Relaxed surfaces of InGaN2 (Pmc21)

Miller indices refer to the conventional cell with roughly a = 3.4 Å, b = 5.9 Å, c = 5.5 Å. A slab's termination, or an adsorbate's site, needn't be the most stable one. Unless it was free, the lattice is the bulk crystal's, which may come from another functional.

A (110) slab (6 Ga, 6 In and 12 N atoms), relaxed in r2SCAN:
24
Lattice="5.4527 0 0 0 6.7425 0 0 0 21.2144" pbc="T T F"
N 1.916 2.667 7.249
N 2.165 5.812 7.278
In 0.121 5.868 7.366
Ga 0.142 2.558 7.617
In 2.705 0.923 8.081
N 4.64 4.118 8.092
Ga 2.687 4.181 8.081
N 4.854 0.927 8.256
N 2.151 4.133 10.074
Ga 0 0.892 10.205
N 1.94 0.992 10.174
In 5.434 4.213 10.187
N 4.666 2.434 11.04
Ga 2.727 2.534 11.01
In 2.708 5.956 11.027
N 4.877 6.036 11.14
N 2.128 2.499 12.959
In 5.431 2.503 13.133
Ga 5.413 5.988 13.133
N 1.914 6.05 13.123
Ga 2.868 0.868 13.597
In 2.848 4.301 13.848
N 4.892 4.357 13.937
N 4.642 0.759 13.966

A (110) slab with CO added as an adsorbate (1 C, 12 Ga, 12 In, 24 N and 1 O atoms), relaxed in r2SCAN with the first 24 atoms held:
50
Lattice="5.4527 6.7425 0 -5.4527 6.7425 0 0 0 21.2144" pbc="T T F"
N 1.916 2.667 5.999
N -3.288 5.812 6.028
N 2.165 5.812 6.028
N 1.916 9.41 5.999
In 0.121 5.868 6.116
In 0.121 12.61 6.116
Ga 0.142 2.558 6.367
Ga 0.142 9.301 6.367
N -0.813 4.118 6.842
Ga -2.766 4.181 6.831
Ga 2.687 4.181 6.831
In -2.748 7.665 6.831
In 2.705 7.665 6.831
N -0.813 10.861 6.842
N -0.598 0.927 7.006
N -0.598 7.67 7.006
N -3.302 4.133 8.824
N 2.151 4.133 8.824
In -0.019 4.213 8.937
N -3.513 7.734 8.924
N 1.94 7.734 8.924
In -0.019 10.955 8.937
Ga 0 0.892 8.955
Ga 0 7.634 8.955
N -0.813 2.446 9.79
In -2.801 5.948 9.809
In 2.735 5.941 9.801
N -0.773 9.176 9.8
Ga -2.715 9.284 9.78
Ga 2.688 9.285 9.776
N -0.615 6.022 9.891
N -0.553 12.781 9.908
N -3.299 9.238 11.688
In 0.043 2.389 11.778
Ga 0.025 6.119 11.76
N 1.931 6.096 11.82
N 2.104 9.308 11.751
N -3.566 6.012 11.938
In -0.103 9.322 11.93
Ga -0.116 12.69 11.944
Ga -2.605 7.605 12.346
Ga 2.84 7.646 12.341
N -0.435 4.372 12.709
N -0.822 7.494 12.702
N 4.615 7.525 12.729
N -0.773 11.117 12.723
In -2.627 4.304 12.753
In 2.59 4.314 12.944
C 0.346 4.279 13.856
O -0.051 4.168 14.984

A (110) slab with CO added as an adsorbate (1 C, 12 Ga, 12 In, 24 N and 1 O atoms), relaxed in r2SCAN with the first 24 atoms held:
50
Lattice="5.4527 6.7425 0 -5.4527 6.7425 0 0 0 21.2144" pbc="T T F"
N 1.916 2.667 5.999
N -3.288 5.812 6.028
N 2.165 5.812 6.028
N 1.916 9.41 5.999
In 0.121 5.868 6.116
In 0.121 12.61 6.116
Ga 0.142 2.558 6.367
Ga 0.142 9.301 6.367
N -0.813 4.118 6.842
Ga -2.766 4.181 6.831
Ga 2.687 4.181 6.831
In -2.748 7.665 6.831
In 2.705 7.665 6.831
N -0.813 10.861 6.842
N -0.598 0.927 7.006
N -0.598 7.67 7.006
N -3.302 4.133 8.824
N 2.151 4.133 8.824
In -0.019 4.213 8.937
N -3.513 7.734 8.924
N 1.94 7.734 8.924
In -0.019 10.955 8.937
Ga 0 0.892 8.955
Ga 0 7.634 8.955
N -0.794 2.451 9.814
In 2.709 5.964 9.771
N -0.8 9.174 9.784
Ga -2.736 9.272 9.759
Ga 2.69 9.3 9.826
In -2.794 5.919 9.876
N -0.59 6.019 9.919
N 4.869 6.041 9.887
N -3.324 9.269 11.743
N 2.144 9.301 11.723
In -0.016 2.41 11.826
Ga 0.008 6.131 11.782
In 0.01 9.234 11.836
Ga -0.026 12.779 11.847
N -3.548 6.052 11.914
N 1.935 6.056 11.888
Ga -2.603 7.588 12.369
Ga 2.834 7.682 12.359
In 2.92 4.319 12.593
N -0.811 7.513 12.727
N 4.61 7.501 12.749
N -0.484 11.112 12.678
N -0.38 4.393 12.804
In -3.453 4.314 13.478
C -0.263 4.467 14.021
O -0.12 4.533 15.172

A (110) slab (12 Ga, 12 In and 24 N atoms), relaxed in r2SCAN with the first 24 atoms held:
48
Lattice="5.4527 6.7425 0 -5.4527 6.7425 0 0 0 21.2144" pbc="T T F"
N 1.916 2.667 5.999
N -3.288 5.812 6.028
N 2.165 5.812 6.028
N 1.916 9.41 5.999
In 0.121 5.868 6.116
In 0.121 12.61 6.116
Ga 0.142 2.558 6.367
Ga 0.142 9.301 6.367
N -0.813 4.118 6.842
Ga -2.766 4.181 6.831
Ga 2.687 4.181 6.831
In -2.748 7.665 6.831
In 2.705 7.665 6.831
N -0.813 10.861 6.842
N -0.598 0.927 7.006
N -0.598 7.67 7.006
N -3.302 4.133 8.824
N 2.151 4.133 8.824
In -0.019 4.213 8.937
N -3.513 7.734 8.924
N 1.94 7.734 8.924
In -0.019 10.955 8.937
Ga 0 0.892 8.955
Ga 0 7.634 8.955
N -0.786 2.435 9.789
In -2.744 5.956 9.775
In 2.707 5.956 9.776
N -0.786 9.177 9.79
Ga -2.726 9.276 9.759
Ga 2.727 9.277 9.759
N -0.575 6.035 9.89
N 4.877 6.036 9.89
N -3.324 9.242 11.707
N 2.129 9.241 11.707
In -0.021 2.504 11.882
Ga -0.038 5.987 11.884
N -3.538 6.051 11.87
N 1.915 6.05 11.871
In -0.02 9.246 11.883
Ga -0.038 12.73 11.883
Ga -2.584 7.611 12.344
Ga 2.87 7.611 12.344
In -2.604 4.301 12.596
In 2.849 4.301 12.595
N -0.561 4.356 12.688
N -0.81 7.501 12.715
N 4.643 7.501 12.716
N -0.56 11.099 12.686

A (110) slab with H added as an adsorbate (6 Ga, 1 H, 6 In and 12 N atoms, net moment 0.8 μB), relaxed in RPBE with the first 12 atoms held:
25
Lattice="5.5563 0 0 0 6.8663 0 0 0 21.347" pbc="T T F"
N 1.958 2.705 5.987
N 2.209 5.913 5.996
In 0.136 5.977 6.126
Ga 0.153 2.604 6.38
In 2.753 0.927 6.842
N 4.73 4.196 6.849
Ga 2.735 4.254 6.835
N 4.938 0.943 7.018
N 2.184 4.207 8.879
Ga 5.553 0.905 9.019
N 1.976 0.998 8.98
In 5.534 4.289 8.995
N 4.748 2.489 9.884
Ga 2.757 2.585 9.851
In 2.732 6.043 9.888
N 4.949 6.135 9.983
N 2.167 2.568 11.83
Ga 5.517 6.164 11.943
In 5.535 2.526 11.969
N 1.948 6.142 12.009
Ga 2.904 0.888 12.46
N 4.916 4.462 12.8
N 4.717 0.784 12.874
In 2.707 4.355 13.091
H 5.294 4.511 13.757

A (110) slab with H added as an adsorbate (6 Ga, 1 H, 6 In and 12 N atoms, net moment 0.9 μB), relaxed in RPBE with the first 12 atoms held:
25
Lattice="5.5563 0 0 0 6.8663 0 0 0 21.347" pbc="T T F"
N 1.958 2.705 5.987
N 2.209 5.913 5.996
In 0.136 5.977 6.126
Ga 0.153 2.604 6.38
In 2.753 0.927 6.842
N 4.73 4.196 6.849
Ga 2.735 4.254 6.835
N 4.938 0.943 7.018
N 2.184 4.207 8.879
Ga 5.553 0.905 9.019
N 1.976 0.998 8.98
In 5.534 4.289 8.995
N 4.75 2.477 9.881
Ga 2.759 2.578 9.862
In 2.724 6.046 9.9
N 4.947 6.153 9.96
H 4.255 4.347 11.473
N 2.166 2.547 11.866
In 0.005 2.451 11.993
N 1.931 6.122 12.046
Ga 5.522 6.162 11.957
N 4.715 4.419 12.398
Ga 2.895 0.865 12.495
N 4.708 0.749 12.918
In 2.646 4.338 13.215

A (110) slab (6 Ga, 6 In and 12 N atoms), relaxed in RPBE with the first 12 atoms held:
24
Lattice="5.5563 0 0 0 6.8663 0 0 0 21.347" pbc="T T F"
N 1.958 2.705 5.987
N 2.209 5.913 5.996
In 0.136 5.977 6.126
Ga 0.153 2.604 6.38
In 2.753 0.927 6.842
N 4.73 4.196 6.849
Ga 2.735 4.254 6.835
N 4.938 0.943 7.018
N 2.184 4.207 8.879
Ga 5.553 0.905 9.019
N 1.976 0.998 8.98
In 5.534 4.289 8.995
Ga 2.775 2.575 9.828
N 4.755 2.482 9.867
In 2.756 6.058 9.852
N 4.964 6.139 9.969
N 2.162 2.537 11.825
In 5.533 2.556 12.006
Ga 5.515 6.09 12.01
N 1.953 6.154 11.997
Ga 2.937 0.877 12.463
In 2.912 4.371 12.718
N 4.985 4.433 12.85
N 4.741 0.776 12.858

A (110) slab with N added as an adsorbate (6 Ga, 6 In and 13 N atoms, net moment 0.8 μB), relaxed in RPBE with the first 12 atoms held:
25
Lattice="5.5563 0 0 0 6.8664 0 0 0 21.347" pbc="T T F"
N 1.958 2.705 5.987
N 2.209 5.914 5.996
In 0.136 5.977 6.126
Ga 0.153 2.604 6.38
In 2.753 0.927 6.842
N 4.73 4.197 6.849
Ga 2.735 4.254 6.835
N 4.938 0.943 7.018
N 2.184 4.207 8.879
Ga 5.553 0.905 9.019
N 1.976 0.998 8.98
In 5.534 4.29 8.995
N 4.728 2.465 9.884
Ga 2.733 2.563 9.88
In 2.725 6.081 9.925
N 4.942 6.154 10.013
N 2.156 2.508 11.835
In 5.536 2.66 11.905
Ga 0.026 5.89 11.89
N 1.947 6.133 12.017
In 2.835 4.338 12.774
N 4.923 4.423 12.909
N 5.069 0.726 13.206
Ga 2.187 0.926 13.237
N 4.305 0.722 14.135

A (110) slab with N added as an adsorbate (6 Ga, 6 In and 13 N atoms, net moment 1 μB), relaxed in RPBE with the first 12 atoms held:
25
Lattice="5.5563 0 0 0 6.8664 0 0 0 21.347" pbc="T T F"
N 1.958 2.705 5.987
N 2.209 5.914 5.996
In 0.136 5.977 6.126
Ga 0.153 2.604 6.38
In 2.753 0.927 6.842
N 4.73 4.197 6.849
Ga 2.735 4.254 6.835
N 4.938 0.943 7.018
N 2.184 4.207 8.879
Ga 5.553 0.905 9.019
N 1.976 0.998 8.98
In 5.534 4.29 8.995
Ga 2.781 2.577 9.677
N 4.714 2.481 9.878
In 2.782 6.037 9.982
N 5.006 6.142 10.01
N 1.882 2.694 11.59
Ga 0.074 6.075 12.049
In 5.203 2.657 12.055
N 2.055 6.082 12.099
N 2.499 2.501 12.67
Ga 3.096 0.576 12.865
N 4.983 4.517 12.938
N 4.921 0.764 12.968
In 2.959 4.565 13.691

A (110) slab with N added as an adsorbate (6 Ga, 6 In and 13 N atoms, net moment 1 μB), relaxed in RPBE with the first 12 atoms held:
25
Lattice="5.5563 0 0 0 6.8664 0 0 0 21.347" pbc="T T F"
N 1.958 2.705 5.987
N 2.209 5.914 5.996
In 0.136 5.977 6.126
Ga 0.153 2.604 6.38
In 2.753 0.927 6.842
N 4.73 4.197 6.849
Ga 2.735 4.254 6.835
N 4.938 0.943 7.018
N 2.184 4.207 8.879
Ga 5.553 0.905 9.019
N 1.976 0.998 8.98
In 5.534 4.29 8.995
N 4.742 2.489 9.887
Ga 2.745 2.584 9.869
In 2.728 6.038 9.886
N 4.948 6.133 9.969
N 2.132 2.562 11.835
Ga 0.038 6.275 11.866
In 5.489 2.697 12.041
N 1.974 6.102 12.013
Ga 2.886 0.89 12.445
N 4.716 0.789 12.833
In 3.007 4.319 13.083
N 1.539 0.993 16.138
N 0.94 0.889 17.062

A (113) slab (14 Ga, 14 In and 28 N atoms), relaxed in r2SCAN with the first 24 atoms held:
56
Lattice="6.7425 0 0 1.7683 10.2764 0 0 0 24.1196" pbc="T T F"
N 4.097 0.763 10.331
Ga 2.53 4.299 10.251
In 5.967 4.334 10.266
In 7.628 9.848 10.502
Ga 4.323 9.877 10.526
N 0.935 0.745 10.583
N 6.072 6.429 10.662
N 2.492 6.209 10.787
In 4.309 6.795 11.807
Ga 7.614 6.76 11.792
N 2.439 3.224 11.872
In 4.202 2.033 12.042
Ga 0.896 2.062 12.067
N 6.019 3.206 12.124
N 4.414 8.89 12.202
N 7.576 8.67 12.328
Ga 5.956 9.222 13.332
In 2.651 9.257 13.347
N 7.523 5.685 13.412
In 2.544 4.494 13.583
Ga 5.981 4.523 13.608
N 0.987 1.075 13.743
N 4.361 5.668 13.665
N 4.15 0.855 13.868
N 2.469 6.027 7.2
In 3.91 9.782 7.197
Ga 7.98 9.849 7.442
N 2.706 1.461 7.547
In 4.217 4.996 7.544
N 5.978 6.089 7.527
Ga 7.616 5.246 7.692
N 5.815 1.332 7.776
In 0.938 1.912 8.622
Ga 4.19 1.8 8.653
N 7.536 8.535 8.778
In 2.584 7.346 8.898
Ga 5.941 7.427 8.933
N 4.355 8.561 9.021
N 0.987 3.97 9.127
N 4.145 3.715 9.276
In 5.955 1.429 14.87
Ga 2.52 1.456 14.893
In 7.656 7.08 15.034
N 5.884 8.212 14.962
Ga 4.438 6.995 15.067
N 5.931 3.473 15.254
N 2.803 8.005 15.299
N 2.46 3.37 15.479
Ga 0.761 3.783 16.251
Ga 2.701 9.603 16.407
N 2.405 0.409 16.542
In 5.957 9.716 16.506
N 6.074 0.159 16.645
N 5.403 5.796 16.563
N 6.605 5.757 16.564
In 4.313 3.585 16.981

A (110) slab (8 Ga, 8 In and 16 N atoms), relaxed in r2SCAN:
32
Lattice="5.4524 0 0 0 6.7425 0 0 0 24.1181" pbc="T T F"
N 1.919 2.67 7.251
N 2.169 5.812 7.277
In 0.125 5.87 7.35
Ga 0.146 2.555 7.614
In 2.704 0.923 8.092
N 4.642 4.12 8.084
Ga 2.685 4.182 8.097
N 4.857 0.924 8.262
N 2.166 4.139 10.089
Ga 0.014 0.89 10.199
N 1.946 0.996 10.169
In 5.45 4.22 10.155
N 4.668 2.445 11.026
Ga 2.715 2.527 11.052
In 2.705 5.974 11.071
N 4.881 6.028 11.15
N 2.155 2.483 12.968
In 5.431 2.537 13.047
Ga 5.441 5.984 13.066
N 1.942 6.066 13.092
N 4.672 0.772 13.949
Ga 2.741 0.878 13.92
In 2.724 4.291 13.963
N 4.892 4.372 14.029
N 2.13 0.844 15.856
In 5.431 0.845 16.026
Ga 5.412 4.329 16.021
N 1.916 4.391 16.034
Ga 2.872 5.956 16.504
In 2.851 2.641 16.768
N 4.895 2.699 16.841
N 4.646 5.841 16.867

A (010) slab (6 Ga, 6 In and 12 N atoms), relaxed in r2SCAN:
24
Lattice="3.3436 0 0 0 5.4524 0 0 0 29.872" pbc="T T F"
N 0 4.928 7.227
In 0 2.884 7.392
Ga 1.672 5.438 8.05
N 1.672 1.93 8.245
N 1.672 4.663 9.91
Ga 1.672 2.73 10.066
N 0 2.15 10.939
In 0 5.425 10.973
In 0 2.712 13.037
N 0 4.883 13.081
Ga 1.672 5.439 13.989
N 1.672 1.931 14.103
N 1.672 4.657 15.769
Ga 1.672 2.712 15.883
N 0 2.157 16.791
In 0 5.439 16.835
In 0 2.699 18.899
N 0 4.876 18.933
Ga 1.672 0.004 19.806
N 1.672 1.937 19.962
N 1.672 4.656 21.627
Ga 1.672 2.712 21.822
In 0 0.158 22.48
N 0 2.202 22.645

A (120) slab (10 Ga, 10 In and 20 N atoms), relaxed in r2SCAN:
40
Lattice="5.4524 0 0 0 8.8883 0 0 0 24.77" pbc="T T F"
N 2.149 8.127 7.208
In 0.096 8.105 7.32
N 4.64 6.271 7.51
Ga 2.857 6.536 7.851
N 1.911 2.674 8.4
In 2.703 0.746 8.611
Ga 0.136 2.424 8.727
N 4.859 0.671 8.776
N 2.156 5.636 9.407
In 5.45 5.664 9.366
N 4.647 3.719 9.719
Ga 2.704 3.775 9.719
N 1.946 0.132 10.606
Ga 0.005 8.883 10.597
N 4.894 7.041 11.001
In 2.717 7.067 10.964
N 2.153 3.145 11.555
In 5.434 3.196 11.674
N 4.665 1.211 11.893
Ga 2.711 1.29 11.96
Ga 5.437 6.424 12.81
N 1.939 6.504 12.877
In 2.708 4.518 13.096
N 4.879 4.569 13.215
In 5.444 0.647 13.806
N 2.167 0.673 13.769
N 4.672 7.582 14.164
Ga 2.731 7.719 14.173
Ga 5.43 3.939 15.051
N 1.921 3.995 15.051
In 2.724 2.05 15.404
N 4.882 2.078 15.363
Ga 2.862 5.29 16.043
N 2.133 7.043 15.994
In 5.43 6.968 16.159
N 4.638 5.04 16.37
Ga 0.131 1.178 16.919
N 1.914 1.443 17.26
In 2.822 8.497 17.45
N 4.875 8.475 17.562

A (023) slab (28 Ga, 28 In and 56 N atoms), relaxed in r2SCAN with the first 46 atoms held:
112
Lattice="6.6872 0 0 0 20.675 0 0 0 25.1488" pbc="T T F"
In 0 8.715 11.168
In 3.344 8.715 11.168
Ga 1.672 18.991 11.213
Ga 5.015 18.991 11.213
N 0 2.061 11.439
N 3.344 2.061 11.439
Ga 1.672 3.13 11.433
Ga 5.015 3.13 11.433
N 1.672 12.077 11.376
N 5.015 12.077 11.376
In 0 13.4 11.469
In 3.344 13.4 11.469
N 1.672 17.069 11.486
N 5.015 17.069 11.486
N 0 6.645 11.802
N 3.344 6.645 11.802
In 0 16.565 12.712
In 3.344 16.565 12.712
Ga 1.672 6.166 12.757
Ga 5.015 6.166 12.757
N 1.672 19.927 12.92
N 5.015 19.927 12.92
In 0 0.575 13.013
In 3.344 0.575 13.013
N 1.672 4.244 13.03
N 5.015 4.244 13.03
N 0 9.912 12.983
N 3.344 9.912 12.983
Ga 1.672 10.98 12.978
Ga 5.015 10.98 12.978
N 0 14.495 13.346
N 3.344 14.495 13.346
In 0 3.74 14.257
In 3.344 3.74 14.257
Ga 1.672 14.016 14.301
Ga 5.015 14.016 14.301
N 1.672 7.102 14.465
N 5.015 7.102 14.465
N 0 17.762 14.527
N 3.344 17.762 14.527
Ga 1.672 18.83 14.522
Ga 5.015 18.83 14.522
In 0 8.425 14.557
In 3.344 8.425 14.557
N 1.672 12.095 14.574
N 5.015 12.095 14.574
N 0 4.079 7.569
In 0.287 13.642 8.117
In 3.057 13.644 8.116
N 1.684 17.039 8.244
N 5.004 17.001 8.232
Ga 1.391 3.094 8.281
Ga 5.297 3.093 8.279
N 1.683 1.293 8.404
N 5.005 1.291 8.403
N 3.345 7.155 8.41
N 6.686 7.274 8.37
In 6.679 18.139 8.517
In 3.352 18.176 8.543
Ga 1.687 7.993 8.609
Ga 5 8.003 8.618
N 3.364 11.712 8.769
N 6.668 11.714 8.778
In 6.686 5.465 9.476
In 0 0.791 9.568
In 3.344 0.873 9.57
Ga 1.674 11.191 9.575
Ga 5.014 11.215 9.58
N 1.729 4.228 9.844
N 4.957 4.226 9.842
In 3.344 5.575 9.867
N 0.001 14.913 9.89
N 3.343 14.91 9.891
Ga 5.014 15.944 9.857
Ga 1.674 15.978 9.861
N 1.678 9.309 9.989
N 5.009 9.314 9.999
N 6.684 19.434 10.258
N 3.347 19.47 10.268
N 3.387 1.648 14.931
N 6.685 1.69 14.911
In 6.683 11.55 15.84
In 3.338 11.705 15.824
Ga 1.671 1.22 15.861
Ga 5.065 1.154 15.923
N 1.611 14.953 16.009
N 3.348 4.838 16.067
Ga 1.778 5.977 16.1
Ga 4.915 5.979 16.098
N 4.912 15.046 16.073
In 6.644 16.245 16.086
N 1.684 20.016 16.071
N 0.002 5.091 16.234
In 3.193 16.357 16.233
N 5.13 19.872 16.236
N 3.347 9.701 16.435
N 0.002 9.377 16.629
Ga 1.797 8.843 17.162
Ga 4.896 8.843 17.163
In 0.249 18.909 17.171
In 3.352 19.267 17.186
Ga 1.62 13.627 17.388
Ga 4.971 13.644 17.392
In 3.364 3.194 17.455
In 0.01 3.302 17.466
N 2.632 7.171 17.512
N 4.06 7.17 17.513
N 1.656 2.103 17.595
N 5.06 2.085 17.625
N 6.635 12.815 17.595
N 3.3 12.863 17.658
N 2.185 17.611 17.746

A (100) slab (8 Ga, 8 In and 16 N atoms), relaxed in r2SCAN with the first 16 atoms held:
32
Lattice="5.4524 0 0 0 5.8551 0 0 0 26.0426" pbc="T T F"
Ga 0.007 1.987 10.514
N 1.951 2.092 10.514
N 4.677 3.763 10.514
Ga 2.733 3.868 10.514
In 2.727 1.017 12.185
N 4.901 1.076 12.185
In 0.001 4.838 12.185
N 2.174 4.779 12.185
Ga 0.007 1.987 13.857
N 1.951 2.092 13.857
N 4.677 3.763 13.857
Ga 2.733 3.868 13.857
In 2.727 1.017 15.529
N 4.901 1.076 15.529
In 0.001 4.838 15.529
N 2.174 4.779 15.529
N 1.892 2.074 7.125
N 4.619 3.781 7.125
Ga 0.09 2.212 7.439
Ga 2.816 3.643 7.439
In 2.695 0.991 8.771
In 5.422 4.864 8.771
N 4.865 1.074 8.855
N 2.139 4.781 8.855
Ga 0.002 1.978 17.231
N 1.949 2.099 17.241
N 4.676 3.756 17.241
Ga 2.728 3.877 17.231
In 2.833 0.908 18.766
N 4.895 1.072 18.841
N 2.169 4.783 18.841
In 0.106 4.947 18.766

A (012) slab (20 Ga, 20 In and 40 N atoms), relaxed in r2SCAN with the first 30 atoms held:
80
Lattice="6.6872 0 0 0 12.9174 0 0 0 26.7383" pbc="T T F"
N 0 4.099 11.222
N 3.344 4.099 11.222
N 1.672 9.543 11.448
N 5.015 9.543 11.448
In 0 10.845 11.698
In 3.344 10.845 11.698
Ga 1.672 3.51 12.113
Ga 5.015 3.51 12.113
N 1.672 1.569 12.154
N 5.015 1.569 12.154
N 0 7.202 12.785
N 3.344 7.202 12.785
Ga 1.672 8.263 12.907
Ga 5.015 8.263 12.907
In 0 0.922 13.311
In 3.344 0.922 13.311
N 0 11.709 13.693
N 3.344 11.709 13.693
N 1.672 4.235 13.92
N 5.015 4.235 13.92
In 0 5.538 14.17
In 3.344 5.538 14.17
N 1.672 9.179 14.625
N 5.015 9.179 14.625
Ga 1.672 11.119 14.584
Ga 5.015 11.119 14.584
N 0 1.894 15.256
N 3.344 1.894 15.256
Ga 1.672 2.955 15.378
Ga 5.015 2.955 15.378
N 5.015 12.112 7.15
Ga 5.015 0.881 7.663
N 0.001 4.982 7.856
N 3.343 4.982 7.856
Ga 5.015 5.748 8.2
Ga 1.672 5.771 8.186
In 3.345 11.384 8.369
In 6.686 11.384 8.369
N 0.015 9.384 8.788
N 3.329 9.384 8.788
N 1.672 1.917 8.938
N 5.015 2.036 9.017
In 0.095 3.268 9.146
In 3.249 3.268 9.146
Ga 1.672 8.837 9.578
Ga 5.015 8.85 9.562
N 1.672 6.901 9.724
N 5.015 6.913 9.714
N 3.345 12.525 10.276
N 6.686 12.525 10.276
Ga 1.672 0.699 10.386
Ga 5.015 0.629 10.491
In 3.347 6.24 10.849
In 6.684 6.24 10.849
In 0.013 8.503 15.742
In 3.331 8.503 15.742
N 3.349 6.393 16.177
N 6.682 6.393 16.177
N 1.672 11.81 16.387
N 5.015 11.844 16.415
In 0.011 0.217 16.706
In 3.332 0.217 16.706
N 1.672 3.912 17.112
N 5.015 3.876 17.14
Ga 1.672 5.83 17.086
Ga 5.015 5.815 17.099
Ga 5.015 10.384 17.599
N 3.351 9.488 17.752
N 6.679 9.488 17.752
Ga 1.672 10.596 17.955
In 0.014 3.045 18.111
In 3.33 3.045 18.111
N 0.071 1.093 18.685
N 3.273 1.093 18.685
N 1.672 6.51 18.898
N 5.015 6.488 18.915
In 3.348 7.675 18.919
In 6.683 7.675 18.919
Ga 1.672 0.28 19.28
N 1.672 11.408 19.623

A (120) slab (10 Ga, 10 In and 20 N atoms), relaxed in r2SCAN:
40
Lattice="5.4524 0 0 0 8.8883 0 0 0 24.5657" pbc="T T F"
N 1.91 7.689 7.175
Ga 0.132 7.389 7.492
N 4.893 5.654 7.618
In 2.84 5.908 7.656
N 2.155 1.782 8.25
In 0.098 1.816 8.326
N 4.647 8.787 8.423
Ga 2.684 8.867 8.484
Ga 5.448 5.045 9.376
N 1.941 5.141 9.444
In 2.713 3.173 9.72
N 4.875 3.212 9.789
N 2.163 8.153 10.353
In 5.436 8.213 10.428
N 4.667 6.247 10.723
Ga 2.715 6.317 10.806
Ga 5.452 2.569 11.588
N 1.937 2.642 11.664
In 2.699 0.664 11.911
N 4.878 0.715 11.974
N 2.152 5.657 12.591
In 5.425 5.709 12.655
N 4.663 3.731 12.902
Ga 2.726 3.804 12.978
N 1.941 0.126 13.842
Ga 5.441 0.056 13.76
In 2.71 7.048 14.138
N 4.889 7.108 14.213
N 2.149 3.16 14.776
In 5.439 3.199 14.846
N 4.668 1.232 15.122
Ga 2.722 1.328 15.19
Ga 5.41 6.393 16.082
N 1.921 6.474 16.142
In 2.825 4.557 16.239
N 4.882 4.591 16.316
In 0.114 0.465 16.909
N 2.167 0.719 16.948
Ga 2.859 7.872 17.074
N 4.636 7.572 17.39
